Relaxed structures: amorphous Fe58B26Ta16

A learned potential made each cell by melting and quenching, and DFT then relaxed it at 0 K.

A cell of the glass, with its volume free (26 B, 58 Fe and 16 Ta atoms), relaxed in r2SCAN:
100
Lattice="10.3583 0 0 0 10.3583 0 0 0 10.3583" pbc="T T T"
B 1.029 6.634 0.042
Fe 10.274 8.751 0.051
B 8.297 1.233 0.23
Fe 7.822 9.592 0.365
Ta 5.554 4.729 0.486
Fe 3.419 2.992 0.65
B 1.347 3.208 0.791
Fe 2.171 8.257 0.826
Fe 9.273 6.834 0.852
Fe 4.519 7.551 0.931
B 7.774 5.336 1.078
Fe 8.062 3.184 1.183
Fe 10.268 4.729 1.223
Ta 2.681 5.385 1.442
Ta 1.515 0.933 1.474
Fe 5.697 9.625 1.478
B 8.964 8.784 1.813
Fe 9.396 0.661 1.987
Fe 4.624 1.631 2.121
B 10.283 2.718 2.097
Fe 7.092 1.105 2.194
Ta 6.986 7.326 2.181
Fe 0.543 8.762 2.483
Fe 3.477 9.805 2.615
Fe 1.703 3.579 2.782
Fe 6.441 4.197 2.782
Fe 8.547 5.283 3.012
Fe 4.77 6.172 2.962
B 9.209 7.512 3
B 4.892 8.244 2.99
Fe 2.736 7.639 3.188
Fe 4.119 3.796 3.342
B 10.196 3.969 3.439
Fe 8.417 2.873 3.501
Ta 0.594 6.143 3.518
Fe 2.842 1.862 3.813
B 2.856 5.55 3.764
Fe 8.422 9.345 3.78
Fe 6.033 9.847 3.883
B 8.311 0.996 4.128
B 6.673 5.797 4.073
Fe 1.384 10.282 4.059
Fe 0.191 2.019 4.297
Ta 5.935 1.95 4.436
Fe 6.219 7.697 4.682
Fe 8.475 6.746 4.862
Fe 10.3 8.357 4.921
Fe 3.884 0.21 5.005
Fe 4.078 8.217 5.104
B 2.348 6.561 5.158
Ta 1.787 4.096 5.292
Fe 7.097 4.133 5.311
Fe 9.5 4.391 5.439
Ta 4.538 5.576 5.423
B 7.5 0.281 5.501
Fe 9.82 0.259 5.9
Fe 8.227 2.189 5.93
B 6.709 6.048 5.879
Fe 4.097 3.052 5.982
Fe 2.121 1.484 6.224
Fe 7.964 8.752 6.217
Ta 1.95 9.053 6.269
Fe 5.757 9.922 6.4
Fe 0.728 6.399 6.483
B 3.178 7.072 6.712
B 9.407 7.468 6.72
B 4.226 0.992 6.872
Fe 6.151 2.077 7.138
Fe 8.255 5.892 7.142
Fe 6.12 7.512 7.207
Ta 10.237 2.585 7.381
B 2.113 3.261 7.412
B 10.063 4.877 7.455
Fe 3.13 5.115 7.463
B 0.969 0.451 7.637
Fe 4.002 9.028 7.718
Fe 10.257 8.97 7.673
Ta 6.088 4.56 7.789
Fe 7.629 0.134 7.914
B 2.847 0.509 7.957
B 5.238 0.513 8.311
Fe 1.932 7.372 8.377
Ta 3.95 2.694 8.552
Fe 8.024 2.354 8.686
Fe 4.533 6.641 8.697
Fe 8.274 8.224 8.655
Fe 10.02 6.611 8.777
Fe 9.78 0.43 9.192
Fe 1.654 1.781 9.235
Ta 1.331 4.539 9.202
Fe 1.765 9.607 9.153
Fe 5.851 8.996 9.329
Ta 8.58 4.647 9.392
B 3.637 4.873 9.594
B 3.493 8.23 9.568
Fe 6.885 6.689 9.752
B 2.835 6.516 9.926
Ta 3.81 0.126 10.243
Ta 6.078 1.78 10.173
Fe 9.957 2.512 10.312

A cell of the glass, with its volume free (26 B, 58 Fe and 16 Ta atoms), relaxed in r2SCAN:
100
Lattice="10.3668 0 0 0 10.3668 0 0 0 10.3668" pbc="T T T"
B 0.381 0.293 0.133
Fe 5.146 9.615 0.116
Fe 8.169 4.465 0.33
Fe 5.256 7.049 0.53
Fe 2.43 10.312 0.545
Fe 0.706 8.422 0.77
B 2.286 4.911 1.005
B 8.908 8.155 1.196
Ta 3.109 2.744 1.263
B 6.163 5.128 1.325
Ta 0.273 3.84 1.526
Fe 7.472 6.719 1.491
B 7.569 2.812 1.622
Fe 9.709 6.212 1.593
Ta 6.79 0.615 1.692
Fe 4.095 5.331 1.677
Fe 9.272 10.073 1.663
Ta 3.44 8.146 1.801
Fe 1.529 6.505 2.123
B 8.922 1.801 2.241
Fe 3.945 0.326 2.302
Ta 0.871 1.23 2.259
Fe 7.873 4.657 2.708
Ta 5.535 3.309 2.8
B 2.29 4.723 2.764
Fe 7.549 8.703 2.944
B 5.415 9.073 2.866
Fe 1.572 9.347 3.071
Fe 9.864 8.015 3.332
B 3.263 6.32 3.354
Ta 5.616 6.556 3.357
B 3.719 2.099 3.499
Fe 7.573 2.332 3.739
Fe 10.24 5.339 3.811
Fe 9.152 0.331 3.945
Fe 9.884 2.938 3.868
Fe 5.487 0.574 4.012
Fe 1.871 3.139 4.079
Fe 3.857 4.527 4.216
Fe 1.686 7.242 4.313
Fe 8.037 6.403 4.456
Fe 2.731 0.726 4.585
B 8.409 4.157 4.563
Ta 3.801 8.718 4.702
B 3.443 6.379 5.13
Fe 6.278 8.594 5.054
B 6.221 2.033 5.259
Fe 0.494 1.487 5.382
Fe 4.267 2.561 5.434
Fe 8.594 8.655 5.403
Fe 1.621 5.129 5.475
Fe 7.268 0.301 5.64
Ta 6.418 4.295 5.66
Fe 10.164 6.979 5.71
Ta 0.979 9.365 5.66
Fe 8.48 2.294 5.908
B 9.308 0.142 6.071
B 0.982 3.303 6.108
Fe 5.248 6.707 6.06
Ta 9.45 4.586 6.487
Fe 5.02 0.55 6.558
Fe 3.807 4.899 6.756
B 5.022 8.747 6.756
B 6.643 2.055 6.969
Ta 2.438 1.723 7.153
Ta 7.617 6.748 7.234
Ta 2.357 7.118 7.181
Fe 3.106 9.53 7.217
B 0.161 0.428 7.26
Fe 9.62 8.643 7.59
Fe 10.173 2.444 7.722
Fe 4.865 3.039 7.822
B 5.666 5.215 7.759
Fe 6.89 9.233 7.838
Fe 8.359 0.754 7.889
Fe 1.741 4.257 7.902
Fe 0.08 6.311 7.926
Fe 7.451 3.593 8.207
B 4.815 9.57 8.342
Fe 5.115 7.346 8.439
B 8.594 5.275 8.694
Fe 1.365 9.797 8.707
Fe 6.129 1.143 8.812
B 10.244 0.751 8.906
B 0.695 7.931 9.062
Fe 3.792 0.908 9.228
B 3.219 3.041 9.23
Fe 10.142 4.169 9.321
Fe 3.777 5.256 9.369
Fe 3.142 8.315 9.536
Fe 6.634 5.693 9.553
Fe 1.323 2.04 9.753
Fe 9.152 6.933 9.79
Fe 9.228 9.427 9.751
B 7.383 10.345 9.808
B 1.882 4.032 9.982
Fe 1.418 6.163 9.959
Fe 7.155 8.251 10.046
Ta 8.823 1.896 10.253
Ta 5.625 3.201 10.328

A cell of the glass, with its volume free (26 B, 58 Fe and 16 Ta atoms), relaxed in r2SCAN:
100
Lattice="10.3261 0 0 0 10.3261 0 0 0 10.3261" pbc="T T T"
Fe 4.152 4.312 0.1
B 8.956 8.405 0.102
Fe 5.583 9.886 0.136
Fe 9.35 4.916 0.262
Ta 1.647 5.535 0.326
Fe 2.277 2.578 0.423
Ta 2.907 10.104 0.432
Ta 6.828 4.119 0.564
Fe 8.729 2.362 0.684
Fe 5.034 6.503 0.739
Fe 0.775 8.151 0.881
Fe 0.525 1.068 1.084
B 4.577 8.461 1.23
Ta 4.541 1.986 1.565
Fe 7.025 1.059 1.744
Fe 9.341 6.851 1.706
Ta 7.024 8.52 1.733
Fe 9.435 9.588 1.86
B 3.474 5.77 1.98
Fe 2.794 7.807 2.063
B 1.292 9.631 2.129
Fe 0.031 3.761 2.208
B 8.622 4.909 2.198
Fe 2.571 3.946 2.303
B 9.073 1.477 2.513
Fe 6.989 6.037 2.503
Fe 5.023 4.499 2.618
Fe 5.045 9.751 2.692
Fe 1.305 6.046 2.867
B 1.421 2.397 3.141
Fe 4.91 7.216 3.164
Ta 7.574 3.248 3.305
B 8.719 8.221 3.367
Ta 2.836 0.267 3.534
Fe 0.226 0.474 3.623
Fe 0.516 8.225 3.553
Fe 7.951 10.284 3.623
Fe 5.654 1.351 3.836
Fe 3.433 2.761 4.12
Fe 3.33 5.596 4.136
Ta 9.171 6.06 4.316
B 5.405 3.347 4.371
Fe 9.69 2.497 4.479
Fe 6.823 8.167 4.463
B 1.532 1.853 4.727
Fe 6.35 5.309 4.654
Fe 2.732 7.955 4.77
Ta 1.285 4.15 4.982
B 1.173 6.49 4.958
B 1.139 9.428 5.005
Fe 4.749 9.341 5.176
B 9.068 0.594 5.263
Fe 9.164 8.85 5.398
Fe 4.555 1.569 5.916
Fe 4.874 6.868 5.883
Ta 6.942 0.328 6.018
Fe 6.637 2.88 5.964
Fe 8.629 4.149 5.985
Fe 0.572 0.689 6.073
B 8.689 1.979 6.221
Fe 2.705 10.059 6.249
Ta 4.311 4.23 6.281
Fe 7.227 6.878 6.363
Fe 2.466 2.15 6.53
Fe 2.542 6.103 6.483
B 6.663 4.782 6.622
B 9.172 6.996 6.617
B 5.921 8.659 6.818
Fe 0.224 5.579 6.855
Ta 0.846 8.176 6.974
Fe 0.031 2.904 7.303
Fe 3.529 8.075 7.402
Fe 9.238 0.263 7.569
B 5.76 5.792 7.641
B 5.822 1.793 7.656
Fe 8.448 8.321 8.101
Ta 4.413 10.25 8.138
Ta 2.236 4.015 8.247
Ta 8.145 5.401 8.301
Ta 8.007 2.443 8.395
Fe 5.748 3.831 8.378
B 1.565 6.247 8.354
B 2.127 9.631 8.356
Fe 6.872 10.196 8.365
Fe 5.921 7.664 8.6
Fe 1.584 1.262 8.703
Fe 3.9 6.092 8.675
B 0.198 4.982 8.784
Fe 3.983 2.306 8.877
Fe 10.091 6.994 9.26
B 9.883 1.276 9.381
B 5.929 5.633 9.391
Fe 2.252 7.89 9.433
Fe 0.2 9.566 9.35
Fe 0.231 3.149 9.748
B 4.258 8.227 9.808
B 7.265 8.75 9.778
Fe 6.085 1.772 9.878
Fe 8.324 0.127 10.163
Fe 7.56 6.767 10.282

A cell of the glass, with its volume free (26 B, 58 Fe and 16 Ta atoms), relaxed in r2SCAN:
100
Lattice="10.3233 0 0 0 10.3233 0 0 0 10.3233" pbc="T T T"
Fe 1.607 1.696 0.131
Ta 9.005 3.46 0.535
Fe 6.27 2.855 0.826
B 7.04 4.897 0.859
Fe 3.931 1.481 0.976
Ta 6.025 10.223 0.992
Fe 3.107 5.688 1.089
Fe 1.54 3.786 1.223
Fe 4.391 7.945 1.237
B 8.527 7.56 1.283
Fe 0.202 7.656 1.316
Fe 2.167 9.81 1.324
Fe 10.147 1.313 1.697
Fe 6.601 6.984 1.678
B 3.574 3.51 1.92
Fe 9.084 5.674 1.935
B 1.034 5.695 2.01
Fe 8.524 9.535 1.956
Fe 5.213 4.96 2.185
Fe 7.706 1.433 2.271
Fe 2.339 7.509 2.571
Fe 7.526 4.006 2.654
Fe 4.07 9.896 2.78
Ta 2.174 1.872 2.926
B 9.048 2.677 2.918
Ta 5.187 2.297 3.158
Fe 0.101 4.002 3.33
Ta 0.414 9.529 3.279
Fe 8.483 7.636 3.38
Fe 4.643 7.192 3.518
Fe 6.537 9.951 3.501
Ta 2.684 4.847 3.603
B 6.452 5.929 3.661
Fe 0.266 6.585 3.691
B 6.256 4.22 4.095
Fe 10.1 1.51 4.231
B 5.008 9.001 4.441
Fe 2.877 8.883 4.733
Ta 7.534 2.164 4.759
Ta 8.358 5.212 4.836
B 1.987 6.74 4.771
B 1.313 3.084 4.933
Fe 6.707 7.641 4.9
B 0.859 8.051 4.973
Fe 8.423 9.885 5.054
Fe 4.657 0.572 5.166
Fe 2.27 0.95 5.284
Fe 3.573 2.957 5.265
Fe 5.17 5.429 5.306
B 5.547 3.415 5.398
B 3.577 6.744 5.356
Fe 0.572 5.172 5.648
B 6.245 9.654 5.615
Fe 0.507 9.826 6.029
B 0.609 1.691 6.064
Ta 9.182 7.572 6.105
Fe 9.672 3.237 6.158
Fe 2.799 5.068 6.155
B 9.273 1.145 6.292
Fe 4.758 8.154 6.292
B 5.505 2.047 6.464
B 3.759 1.601 6.817
Fe 7.099 3.536 6.879
Ta 1.898 7.56 6.93
Fe 7.205 0.892 6.997
Fe 1.956 3.037 7.052
Fe 7.042 8.734 7.179
Ta 6.661 6.136 7.261
Fe 2.761 10.02 7.35
Fe 5.085 10.29 7.504
Ta 4.558 3.869 7.687
Fe 4.102 6.41 7.754
Ta 9.326 5.197 7.881
Fe 0.733 1.092 8.01
Ta 9.054 9.802 8.033
B 3.853 8.492 8.092
Fe 8.716 2.339 8.233
Fe 1.668 5.405 8.252
B 8.286 7.443 8.296
B 1.011 9.263 8.319
Fe 3.206 1.694 8.776
Fe 10.251 7.54 8.933
B 6.74 10.138 8.91
Fe 5.821 1.788 9.024
Fe 0.495 3.324 8.999
B 2.485 3.711 9.165
Fe 6.996 4.064 9.167
B 3.389 5.305 9.326
Ta 5.78 7.978 9.257
B 2.025 10.241 9.409
B 9.961 1.537 9.796
Ta 2.403 7.815 9.794
Fe 4.056 9.965 9.762
Fe 5.343 5.634 10
Fe 8.067 6.26 10.009
Fe 8.065 8.763 10.077
Fe 8.069 0.951 10.229
Fe 4.161 3.553 10.286
Fe 0.447 5.584 10.262
Fe 0.147 9.821 10.317
